Relaxed crystal structures

Lu2CCl2 (R-3m), relaxed in HSE06+D3:
{"group": "R-3m", "cell": {"a": 3.572, "c": 26.722}, "sites": [["Lu", "6c", 0, 0, 0.3815], ["C", "3a", 0, 0, 0], ["Cl", "6c", 0, 0, 0.2208]]}

Mo3N2 (R-3m), relaxed in HSE06+D3:
{"group": "R-3m", "cell": {"a": 2.803, "c": 23.533}, "sites": [["Mo", "3a", 0, 0, 0], ["Mo", "6c", 0, 0, 0.1177], ["N", "6c", 0, 0, 0.2724]]}

Ge2Se3 (R-3m), relaxed in HSE06+D3:
{"group": "R-3m", "cell": {"a": 3.692, "c": 26.512}, "sites": [["Ge", "6c", 0, 0, 0.3958], ["Se", "3a", 0, 0, 0], ["Se", "6c", 0, 0, 0.2187]]}

Y2CI2 (R-3m), relaxed in HSE06+D3:
{"group": "R-3m", "cell": {"a": 3.803, "c": 30.545}, "sites": [["Y", "6c", 0, 0, 0.3758], ["C", "3a", 0, 0, 0], ["I", "6c", 0, 0, 0.2208]]}
